Relaxed structures: Fm-3m RbF(100) on P21/m Bi2In4S9(101)

5 cells of RbF(100) on 1 of Bi2In4S9(101), with [011] along [010]; the film is strained by +3.1% and −0.7% in the plane and −0.2% along its normal. The learned potential PET-MAD placed the film on the substrate, for up to three pairs of terminations. DFT then relaxed up to 6 Å on each side of the interface, with the rest of the substrate held and the rest of the film rigid, and the same atoms of each slab alone.

The interface (12 Bi, 35 F, 24 In, 35 Rb and 54 S atoms), relaxed in r2SCAN+rVV10:
160
Lattice="3.9248 0 0 0 20.365 0 0 0 60.48" pbc="T T F"
Bi 1.002 9.015 7.429
S 2.965 10.296 8.523
S 2.941 0.693 8.947
S 2.94 14.178 9.035
S 1.013 7.141 9.082
S 0.971 17.403 9.181
In 0.978 19.785 9.75
Bi 0.978 12.884 10.353
In 2.932 16.349 10.45
S 0.979 3.593 10.596
In 2.959 8.151 10.694
In 2.94 2.071 11.246
S 0.992 9.54 11.515
S 0.979 14.905 11.915
S 0.98 0.344 12.06
S 2.948 6.341 12.408
S 2.944 12.096 12.454
S 2.943 17.48 12.712
In 0.981 4.58 12.933
S 2.944 3.056 13.686
In 0.981 18.754 13.718
In 0.981 10.615 13.81
Bi 2.944 14.169 13.994
In 2.944 7.15 14.848
S 2.944 9.582 15.096
S 2.944 20.077 15.104
S 0.981 12.778 15.249
S 0.981 5.741 15.396
S 0.981 17.09 15.763
Bi 0.981 1.898 16.06
Bi 2.944 18.334 17.103
S 2.944 3.141 17.4
S 2.944 14.491 17.767
S 2.944 7.454 17.914
S 0.981 0.154 18.059
S 0.981 10.65 18.067
In 0.981 13.081 18.315
Bi 0.981 6.063 19.169
In 2.944 1.478 19.445
In 2.944 9.617 19.353
S 0.981 17.175 19.477
In 2.944 15.572 20.223
S 0.981 2.764 20.408
S 0.981 8.127 20.73
S 0.981 13.865 20.774
S 2.944 19.988 21.24
S 2.944 5.36 21.283
S 2.944 10.723 21.606
In 0.981 18.281 21.79
S 2.944 16.677 22.537
In 0.981 12.01 22.569
In 0.981 3.871 22.66
Bi 2.944 7.425 22.844
In 2.944 0.406 23.698
S 2.944 2.838 23.947
S 2.944 13.333 23.955
S 0.981 6.034 24.099
S 0.981 19.362 24.247
S 0.981 10.347 24.614
Bi 0.981 15.519 24.911
Bi 2.944 11.59 25.953
S 2.944 16.762 26.25
S 2.944 7.747 26.617
S 2.944 0.71 26.764
S 0.981 3.906 26.917
S 0.981 13.776 26.909
In 0.981 6.337 27.166
Bi 0.981 19.684 28.02
In 2.944 2.873 28.203
S 0.981 10.431 28.327
In 2.944 15.099 28.295
In 2.943 8.877 29.101
S 0.981 16.321 29.353
S 0.982 1.384 29.57
S 0.981 7.15 29.638
S 2.942 13.145 29.97
S 2.944 18.957 30.129
S 2.944 4.035 30.411
In 0.981 11.414 30.742
In 0.979 5.305 31.384
S 2.944 9.913 31.451
In 0.983 17.556 31.555
Bi 2.941 0.68 31.656
In 2.94 14.106 32.249
S 2.946 16.475 32.864
S 2.925 6.319 33.015
S 0.982 19.71 32.976
S 0.978 12.851 33.088
S 0.986 3.107 33.154
Bi 2.922 4.289 34.511
F 1.027 4.924 35.965
Rb 0.837 7.634 36.014
Rb 0.836 11.296 36.184
Rb 0.851 15.062 36.16
Rb 0.857 18.789 36.243
F 2.797 9.298 36.399
F 2.809 13.161 36.406
F 2.849 0.441 36.504
Rb 0.895 2.07 36.52
F 2.816 16.965 36.473
F 0.798 6.936 38.917
Rb 2.752 4.95 38.999
F 0.803 2.85 39.063
Rb 2.776 9.067 39.102
F 0.818 11.014 39.094
Rb 2.787 13.067 39.095
F 0.829 15.061 39.111
Rb 2.793 17.025 39.125
F 0.835 19.132 39.119
Rb 2.799 0.652 39.22
F 2.776 0.808 41.884
Rb 0.813 2.845 41.884
F 2.776 4.881 41.884
Rb 0.813 6.918 41.884
F 2.776 8.954 41.884
Rb 0.813 10.991 41.884
F 2.776 13.027 41.884
Rb 0.813 15.063 41.884
F 2.776 17.1 41.884
Rb 0.813 19.137 41.884
Rb 2.776 0.808 44.671
F 0.813 2.845 44.671
Rb 2.776 4.881 44.671
F 0.813 6.918 44.671
Rb 2.776 8.954 44.671
F 0.813 10.991 44.671
Rb 2.776 13.027 44.671
F 0.813 15.063 44.671
Rb 2.776 17.1 44.671
F 0.813 19.137 44.671
F 2.776 0.808 47.459
Rb 0.813 2.845 47.459
F 2.776 4.881 47.459
Rb 0.813 6.918 47.459
F 2.776 8.954 47.459
Rb 0.813 10.991 47.459
F 2.776 13.027 47.459
Rb 0.813 15.063 47.459
F 2.776 17.1 47.459
Rb 0.813 19.137 47.459
Rb 2.786 0.816 50.245
Rb 2.786 4.889 50.245
Rb 2.786 8.962 50.245
Rb 2.786 13.035 50.245
Rb 2.786 17.108 50.245
F 0.812 2.847 50.275
F 0.812 6.92 50.275
F 0.812 10.993 50.275
F 0.812 15.066 50.275
F 0.812 19.139 50.275
F 2.775 0.806 52.986
Rb 0.813 2.844 53.037
F 2.775 4.879 52.986
Rb 0.813 6.917 53.037
F 2.775 8.952 52.986
Rb 0.813 10.99 53.037
F 2.775 13.025 52.986
Rb 0.813 15.063 53.037
F 2.775 17.098 52.986
Rb 0.813 19.136 53.037

The strained slab of Fm-3m RbF(100) alone (35 F and 35 Rb atoms), relaxed in r2SCAN+rVV10:
70
Lattice="3.9248 0 0 0 20.365 0 0 0 30.24" pbc="T T F"
F 2.77 0.806 6.805
Rb 0.808 2.842 6.753
F 2.77 4.879 6.805
Rb 0.808 6.915 6.753
F 2.77 8.952 6.805
Rb 0.808 10.988 6.753
F 2.77 13.025 6.805
Rb 0.808 15.061 6.753
F 2.77 17.098 6.805
Rb 0.808 19.134 6.753
F 0.807 2.843 9.521
F 0.807 6.916 9.521
F 0.807 10.989 9.521
F 0.807 15.062 9.521
F 0.807 19.135 9.521
Rb 2.77 0.806 9.552
Rb 2.77 4.879 9.552
Rb 2.77 8.952 9.552
Rb 2.77 13.025 9.552
Rb 2.77 17.098 9.552
F 2.771 0.805 12.334
Rb 0.809 2.841 12.334
F 2.771 4.878 12.334
Rb 0.809 6.914 12.334
F 2.771 8.951 12.334
Rb 0.809 10.987 12.334
F 2.771 13.024 12.334
Rb 0.809 15.06 12.334
F 2.771 17.097 12.334
Rb 0.809 19.133 12.334
Rb 2.771 0.805 15.122
F 0.809 2.841 15.122
Rb 2.771 4.878 15.122
F 0.809 6.914 15.122
Rb 2.771 8.951 15.122
F 0.809 10.987 15.122
Rb 2.771 13.024 15.122
F 0.809 15.06 15.122
Rb 2.771 17.097 15.122
F 0.809 19.133 15.122
F 2.771 0.805 17.909
Rb 0.809 2.841 17.909
F 2.771 4.878 17.909
Rb 0.809 6.914 17.909
F 2.771 8.951 17.909
Rb 0.809 10.987 17.909
F 2.771 13.024 17.909
Rb 0.809 15.06 17.909
F 2.771 17.097 17.909
Rb 0.809 19.133 17.909
Rb 2.781 0.813 20.695
F 0.807 2.844 20.725
Rb 2.781 4.886 20.695
F 0.807 6.917 20.725
Rb 2.781 8.959 20.695
F 0.807 10.99 20.725
Rb 2.781 13.032 20.695
F 0.807 15.063 20.725
Rb 2.781 17.105 20.695
F 0.807 19.136 20.725
F 2.771 0.803 23.436
F 2.771 4.876 23.436
F 2.771 8.949 23.436
F 2.771 13.022 23.436
F 2.771 17.095 23.436
Rb 0.809 2.841 23.487
Rb 0.809 6.914 23.487
Rb 0.809 10.987 23.487
Rb 0.809 15.06 23.487
Rb 0.809 19.133 23.487
